Relaxed crystal structures

AgTi6S12 (C2/m), relaxed in r2SCAN:
{"group": "C2/m", "cell": {"a": 13.893, "b": 10.288, "c": 5.946, "beta": 115.06}, "sites": [["Ag", "2a", 0, 0, 0], ["Ti", "4i", 0.2569, 0, 0.2534], ["Ti", "8j", 0.2485, 0.3335, 0.2533], ["S", "4i", 0.1392, 0, 0.4747], ["S", "4i", 0.3638, 0, 0.0259], ["S", "8j", 0.1363, 0.3321, 0.4712], ["S", "8j", 0.1395, 0.1676, 0.9715]]}

TiAg (P4/nmm), relaxed in r2SCAN:
{"group": "P4/nmm", "origin": 2, "cell": {"a": 2.898, "c": 8.16}, "sites": [["Ag", "2c", 0.25, 0.25, 0.1273], ["Ti", "2c", 0.25, 0.25, 0.6158]]}

AgMo6S8 (R-3), relaxed in r2SCAN:
{"group": "R-3", "cell": {"a": 9.368, "c": 10.827}, "sites": [["Ag", "3a", 0, 0, 0], ["Mo", "18f", 0.8271, 0.8407, 0.3929], ["S", "18f", 0.9704, 0.6858, 0.4153], ["S", "6c", 0, 0, 0.2223]]}

Ti2Ag (I4/mmm), relaxed in r2SCAN:
{"group": "I4/mmm", "cell": {"a": 2.936, "c": 11.888}, "sites": [["Ag", "2a", 0, 0, 0], ["Ti", "4e", 0, 0, 0.3284]]}

Li2TiAg2 (P4/nmm), relaxed in r2SCAN:
{"group": "P4/nmm", "origin": 2, "cell": {"a": 2.93, "c": 19.273}, "sites": [["Ti", "2c", 0.25, 0.25, 0.0484], ["Ag", "2c", 0.25, 0.25, 0.845], ["Li", "2c", 0.25, 0.25, 0.2509], ["Ag", "2c", 0.25, 0.25, 0.6543], ["Li", "2c", 0.25, 0.25, 0.4398]]}

LiAg (C2/m), relaxed in r2SCAN:
{"group": "C2/m", "cell": {"a": 9.488, "b": 2.869, "c": 4.821, "beta": 99.28}, "sites": [["Ag", "4i", 0.8731, 0, 0.1406], ["Li", "4i", 0.6171, 0, 0.3526]]}

Li3TiAg4 (P4/nmm), relaxed in r2SCAN:
{"group": "P4/nmm", "origin": 2, "cell": {"a": 3.255, "c": 24.974}, "sites": [["Li", "2c", 0.25, 0.25, 0.0331], ["Li", "2c", 0.25, 0.25, 0.2814], ["Li", "2c", 0.25, 0.25, 0.7867], ["Ti", "2c", 0.25, 0.25, 0.5323], ["Ag", "2c", 0.25, 0.25, 0.1564], ["Ag", "2c", 0.25, 0.25, 0.4031], ["Ag", "2c", 0.25, 0.25, 0.6634], ["Ag", "2c", 0.25, 0.25, 0.9107]]}

LiAg (Pmmn), relaxed in r2SCAN:
{"group": "Pmmn", "origin": 2, "cell": {"a": 2.827, "b": 4.175, "c": 5.542}, "sites": [["Ag", "2a", 0.25, 0.25, 0.1358], ["Li", "2a", 0.25, 0.25, 0.6415]]}

Li7Ti2Ag6 (P-3m1), relaxed in r2SCAN:
{"group": "P-3m1", "cell": {"a": 2.926, "c": 34.216}, "sites": [["Ti", "2d", "1/3", "2/3", 0.0318], ["Ag", "2c", 0, 0, 0.101], ["Li", "2d", "1/3", "2/3", 0.8329], ["Ag", "2d", "1/3", "2/3", 0.2319], ["Li", "2c", 0, 0, 0.2958], ["Li", "2d", "1/3", "2/3", 0.6293], ["Ag", "2d", "1/3", "2/3", 0.4353], ["Li", "1b", 0, 0, 0.5]]}

Li5TiAg4 (P4/nmm), relaxed in r2SCAN:
{"group": "P4/nmm", "origin": 2, "cell": {"a": 3.072, "c": 34.56}, "sites": [["Ti", "2c", 0.25, 0.25, 0.0254], ["Ag", "2c", 0.25, 0.25, 0.9213], ["Li", "2c", 0.25, 0.25, 0.1268], ["Ag", "2c", 0.25, 0.25, 0.8258], ["Li", "2c", 0.25, 0.25, 0.221], ["Li", "2c", 0.25, 0.25, 0.7195], ["Ag", "2c", 0.25, 0.25, 0.3274], ["Li", "2c", 0.25, 0.25, 0.6247], ["Ag", "2c", 0.25, 0.25, 0.4232], ["Li", "2c", 0.25, 0.25, 0.5299]]}

Li7Ti2Ag6 (I4/mmm), relaxed in r2SCAN:
{"group": "I4/mmm", "cell": {"a": 2.986, "c": 55.435}, "sites": [["Li", "2a", 0, 0, 0], ["Ag", "4e", 0, 0, 0.4685], ["Li", "4e", 0, 0, 0.063], ["Li", "4e", 0, 0, 0.3965], ["Ag", "4e", 0, 0, 0.1347], ["Li", "4e", 0, 0, 0.3339], ["Ag", "4e", 0, 0, 0.1979], ["Ti", "4e", 0, 0, 0.2665]]}

Li2TiAg3 (P4/nmm), relaxed in r2SCAN:
{"group": "P4/nmm", "origin": 2, "cell": {"a": 2.887, "c": 24.894}, "sites": [["Ti", "2c", 0.25, 0.25, 0.0382], ["Ag", "2c", 0.25, 0.25, 0.8766], ["Ag", "2c", 0.25, 0.25, 0.2075], ["Li", "2c", 0.25, 0.25, 0.7169], ["Li", "2c", 0.25, 0.25, 0.3818], ["Ag", "2c", 0.25, 0.25, 0.542]]}

Li9Ti2Ag7 (P4mm), relaxed in r2SCAN:
{"group": "P4mm", "cell": {"a": 3.071, "c": 31.362}, "sites": [["Ag", "1a", 0, 0, 0], ["Li", "1b", 0.5, 0.5, 0.0521], ["Li", "1a", 0, 0, 0.1183], ["Ag", "1b", 0.5, 0.5, 0.1702], ["Li", "1a", 0, 0, 0.2222], ["Ag", "1b", 0.5, 0.5, 0.2753], ["Ti", "1a", 0, 0, 0.3342], ["Ti", "1b", 0.5, 0.5, 0.3905], ["Ag", "1a", 0, 0, 0.4494], ["Li", "1b", 0.5, 0.5, 0.5023], ["Ag", "1a", 0, 0, 0.5543], ["Li", "1b", 0.5, 0.5, 0.6061], ["Li", "1a", 0, 0, 0.6724], ["Ag", "1b", 0.5, 0.5, 0.7243], ["Li", "1a", 0, 0, 0.7769], ["Ag", "1b", 0.5, 0.5, 0.8296], ["Li", "1a", 0, 0, 0.8813], ["Li", "1b", 0.5, 0.5, 0.9478]]}

Li10Ti2Ag7 (I4/mmm), relaxed in r2SCAN:
{"group": "I4/mmm", "cell": {"a": 3.18, "c": 60.82}, "sites": [["Ag", "2a", 0, 0, 0], ["Li", "4e", 0, 0, 0.4751], ["Li", "4e", 0, 0, 0.0547], ["Ag", "4e", 0, 0, 0.4203], ["Li", "4e", 0, 0, 0.1048], ["Ag", "4e", 0, 0, 0.3697], ["Li", "4e", 0, 0, 0.1548], ["Li", "4e", 0, 0, 0.3171], ["Ag", "4e", 0, 0, 0.2081], ["Ti", "4e", 0, 0, 0.2637]]}

Li2Ti3Ag5 (P4/nmm), relaxed in r2SCAN:
{"group": "P4/nmm", "origin": 2, "cell": {"a": 2.894, "c": 41.148}, "sites": [["Ti", "2c", 0.25, 0.25, 0.023], ["Ag", "2c", 0.25, 0.25, 0.926], ["Ag", "2c", 0.25, 0.25, 0.1247], ["Ti", "2c", 0.25, 0.25, 0.8242], ["Ti", "2c", 0.25, 0.25, 0.2218], ["Ag", "2c", 0.25, 0.25, 0.7268], ["Ag", "2c", 0.25, 0.25, 0.3238], ["Li", "2c", 0.25, 0.25, 0.6305], ["Li", "2c", 0.25, 0.25, 0.429], ["Ag", "2c", 0.25, 0.25, 0.5252]]}

Li2Ti3Ag5 (P4/nmm), relaxed in PBEsol:
{"group": "P4/nmm", "origin": 2, "cell": {"a": 2.868, "c": 40.553}, "sites": [["Ti", "2c", 0.25, 0.25, 0.0232], ["Ag", "2c", 0.25, 0.25, 0.9258], ["Ag", "2c", 0.25, 0.25, 0.1248], ["Ti", "2c", 0.25, 0.25, 0.8242], ["Ti", "2c", 0.25, 0.25, 0.2222], ["Ag", "2c", 0.25, 0.25, 0.7266], ["Ag", "2c", 0.25, 0.25, 0.3239], ["Li", "2c", 0.25, 0.25, 0.6305], ["Li", "2c", 0.25, 0.25, 0.4291], ["Ag", "2c", 0.25, 0.25, 0.5251]]}

Li7Ti2Ag6 (I4/mmm), relaxed in PBEsol:
{"group": "I4/mmm", "cell": {"a": 2.977, "c": 53.879}, "sites": [["Li", "2a", 0, 0, 0], ["Ag", "4e", 0, 0, 0.4685], ["Li", "4e", 0, 0, 0.0631], ["Li", "4e", 0, 0, 0.397], ["Ag", "4e", 0, 0, 0.1343], ["Li", "4e", 0, 0, 0.3342], ["Ag", "4e", 0, 0, 0.1977], ["Ti", "4e", 0, 0, 0.2667]]}
